Relaxed crystal structures

ZrRu4Ga3 (R-3m), relaxed in r2SCAN:
{"group": "R-3m", "cell": {"a": 4.358, "c": 21.054}, "sites": [["Zr", "3a", 0, 0, 0], ["Ru", "6c", 0, 0, 0.13], ["Ru", "6c", 0, 0, 0.3791], ["Ga", "3b", 0, 0, 0.5], ["Ga", "6c", 0, 0, 0.2524]]}

Zr3Ru2Ag2 (I4/mmm), relaxed in r2SCAN:
{"group": "I4/mmm", "cell": {"a": 3.198, "c": 24.944}, "sites": [["Zr", "2a", 0, 0, 0], ["Zr", "4e", 0, 0, 0.1331], ["Ru", "4e", 0, 0, 0.4334], ["Ag", "4e", 0, 0, 0.2842]]}

Zr4Ru3Ag2 (I4/mmm), relaxed in r2SCAN:
{"group": "I4/mmm", "cell": {"a": 3.222, "c": 31.238}, "sites": [["Ru", "2a", 0, 0, 0], ["Ru", "4e", 0, 0, 0.1061], ["Zr", "4e", 0, 0, 0.4474], ["Zr", "4e", 0, 0, 0.3415], ["Ag", "4e", 0, 0, 0.2235]]}

Sc2ZrRu2Ag2 (I4/mmm), relaxed in r2SCAN:
{"group": "I4/mmm", "cell": {"a": 3.285, "c": 22.788}, "sites": [["Zr", "2a", 0, 0, 0], ["Sc", "4e", 0, 0, 0.139], ["Ru", "4e", 0, 0, 0.4292], ["Ag", "4e", 0, 0, 0.2853]]}

Y2ZrRu2Ag2 (I4/mmm), relaxed in r2SCAN:
{"group": "I4/mmm", "cell": {"a": 3.376, "c": 23.986}, "sites": [["Zr", "2a", 0, 0, 0], ["Y", "4e", 0, 0, 0.138], ["Ru", "4e", 0, 0, 0.4348], ["Ag", "4e", 0, 0, 0.2808]]}

Sc2ZrRu2Zn2 (I4/mmm), relaxed in PBEsol:
{"group": "I4/mmm", "cell": {"a": 3.214, "c": 22.521}, "sites": [["Zr", "2a", 0, 0, 0], ["Sc", "4e", 0, 0, 0.1395], ["Ru", "4e", 0, 0, 0.4279], ["Zn", "4e", 0, 0, 0.2787]]}

Sc2ZrRu2CuAg (I4mm), relaxed in r2SCAN:
{"group": "I4mm", "cell": {"a": 3.266, "c": 22.001}, "sites": [["Zr", "2a", 0, 0, 0], ["Sc", "2a", 0, 0, 0.1446], ["Sc", "2a", 0, 0, 0.8556], ["Ru", "2a", 0, 0, 0.427], ["Ru", "2a", 0, 0, 0.5736], ["Ag", "2a", 0, 0, 0.7238], ["Cu", "2a", 0, 0, 0.2866]]}

Sc10Zr5Ru10Ag9Si (I4), relaxed in r2SCAN:
{"group": "I4", "cell": {"a": 7.359, "c": 22.576}, "sites": [["Zr", "2a", 0, 0, 0], ["Zr", "8c", 0.4, 0.1993, 0.0008], ["Sc", "2a", 0, 0, 0.1381], ["Sc", "8c", 0.4042, 0.1994, 0.1411], ["Sc", "2a", 0, 0, 0.861], ["Sc", "8c", 0.3999, 0.2017, 0.8605], ["Ru", "2a", 0, 0, 0.4294], ["Ru", "8c", 0.3999, 0.1994, 0.4297], ["Ru", "2a", 0, 0, 0.5718], ["Ru", "8c", 0.3998, 0.2, 0.5721], ["Si", "2a", 0, 0, 0.2824], ["Ag", "8c", 0.4075, 0.199, 0.2861], ["Ag", "2a", 0, 0, 0.716], ["Ag", "8c", 0.4015, 0.2116, 0.7175]]}

Sc10Zr5Ru10Ag9Al (I4), relaxed in r2SCAN:
{"group": "I4", "cell": {"a": 7.351, "c": 22.719}, "sites": [["Zr", "2a", 0, 0, 0], ["Zr", "8c", 0.4, 0.1999, 0.0008], ["Sc", "2a", 0, 0, 0.1379], ["Sc", "8c", 0.4007, 0.2003, 0.1403], ["Sc", "2a", 0, 0, 0.861], ["Sc", "8c", 0.3993, 0.1988, 0.8616], ["Ru", "2a", 0, 0, 0.4285], ["Ru", "8c", 0.3999, 0.2, 0.4299], ["Ru", "2a", 0, 0, 0.5713], ["Ru", "8c", 0.3998, 0.1994, 0.5716], ["Al", "2a", 0, 0, 0.2793], ["Ag", "8c", 0.3999, 0.1987, 0.2863], ["Ag", "2a", 0, 0, 0.716], ["Ag", "8c", 0.4015, 0.2049, 0.7162]]}

Sc10MgZr5Ru10Ag9 (I4), relaxed in r2SCAN:
{"group": "I4", "cell": {"a": 7.345, "c": 22.888}, "sites": [["Zr", "2a", 0, 0, 0], ["Zr", "8c", 0.4001, 0.2003, 0.001], ["Sc", "2a", 0, 0, 0.1374], ["Sc", "8c", 0.3983, 0.2009, 0.1397], ["Sc", "2a", 0, 0, 0.861], ["Sc", "8c", 0.3989, 0.197, 0.863], ["Ru", "2a", 0, 0, 0.4292], ["Ru", "8c", 0.4002, 0.2004, 0.4304], ["Ru", "2a", 0, 0, 0.5712], ["Ru", "8c", 0.3999, 0.1993, 0.5712], ["Mg", "2a", 0, 0, 0.2777], ["Ag", "8c", 0.3958, 0.1986, 0.2864], ["Ag", "2a", 0, 0, 0.716], ["Ag", "8c", 0.3999, 0.1972, 0.7148]]}

Sc10Zr5Ru10Ag9Ga (I4), relaxed in PBEsol:
{"group": "I4", "cell": {"a": 7.293, "c": 22.409}, "sites": [["Zr", "2a", 0, 0, 0], ["Zr", "8c", 0.4001, 0.1998, 0.0006], ["Sc", "2a", 0, 0, 0.1385], ["Sc", "8c", 0.4017, 0.1997, 0.1408], ["Sc", "2a", 0, 0, 0.8606], ["Sc", "8c", 0.3997, 0.2, 0.8605], ["Ru", "2a", 0, 0, 0.4286], ["Ru", "8c", 0.3999, 0.1997, 0.4294], ["Ru", "2a", 0, 0, 0.5716], ["Ru", "8c", 0.3997, 0.1997, 0.5718], ["Ga", "2a", 0, 0, 0.2821], ["Ag", "8c", 0.4032, 0.1996, 0.2859], ["Ag", "2a", 0, 0, 0.7154], ["Ag", "8c", 0.4014, 0.2069, 0.7164]]}

Sc10Zr5Ru10Ag9Si (I4), relaxed in PBEsol:
{"group": "I4", "cell": {"a": 7.297, "c": 22.328}, "sites": [["Zr", "2a", 0, 0, 0], ["Zr", "8c", 0.4, 0.1994, 0.001], ["Sc", "2a", 0, 0, 0.1382], ["Sc", "8c", 0.4042, 0.1991, 0.1418], ["Sc", "2a", 0, 0, 0.8607], ["Sc", "8c", 0.3997, 0.2021, 0.8603], ["Ru", "2a", 0, 0, 0.4294], ["Ru", "8c", 0.4002, 0.1994, 0.4296], ["Ru", "2a", 0, 0, 0.5723], ["Ru", "8c", 0.3996, 0.1998, 0.5724], ["Si", "2a", 0, 0, 0.2823], ["Ag", "8c", 0.4076, 0.1987, 0.2862], ["Ag", "2a", 0, 0, 0.7162], ["Ag", "8c", 0.4015, 0.2127, 0.7178]]}

Sc10Zr10Ru15Ag9Si (I4), relaxed in r2SCAN:
{"group": "I4", "cell": {"a": 7.334, "c": 29.161}, "sites": [["Ru", "2a", 0, 0, 0], ["Ru", "8c", 0.4, 0.1999, 0.0002], ["Ru", "2a", 0, 0, 0.1109], ["Ru", "8c", 0.3997, 0.2, 0.1109], ["Ru", "2a", 0, 0, 0.8896], ["Ru", "8c", 0.4, 0.1994, 0.8894], ["Zr", "2a", 0, 0, 0.4438], ["Zr", "8c", 0.3997, 0.1993, 0.444], ["Zr", "2a", 0, 0, 0.5557], ["Zr", "8c", 0.4003, 0.2, 0.5563], ["Sc", "2a", 0, 0, 0.3362], ["Sc", "8c", 0.4002, 0.2022, 0.3356], ["Sc", "2a", 0, 0, 0.6624], ["Sc", "8c", 0.4038, 0.1995, 0.6647], ["Ag", "2a", 0, 0, 0.223], ["Ag", "8c", 0.4015, 0.2104, 0.2242], ["Si", "2a", 0, 0, 0.7738], ["Ag", "8c", 0.4071, 0.1995, 0.7777]]}

Sc10Zr5Ru10Ag9Si (I4), relaxed in r2SCAN:
{"group": "I4", "cell": {"a": 7.316, "c": 22.986}, "sites": [["Zr", "2a", 0, 0, 0.997], ["Zr", "8c", 0.3993, 0.2011, -0.0025], ["Si", "2a", 0, 0, 0.1229], ["Sc", "8c", 0.3828, 0.1994, 0.1357], ["Sc", "2a", 0, 0, 0.8593], ["Sc", "8c", 0.4001, 0.1987, 0.8602], ["Ru", "2a", 0, 0, 0.4266], ["Ru", "8c", 0.4009, 0.2003, 0.4277], ["Ru", "2a", 0, 0, 0.5681], ["Ru", "8c", 0.4039, 0.2035, 0.5693], ["Sc", "2a", 0, 0, 0.2609], ["Ag", "8c", 0.3892, 0.201, 0.2836], ["Ag", "2a", 0, 0, 0.7108], ["Ag", "8c", 0.3962, 0.1773, 0.7102]]}
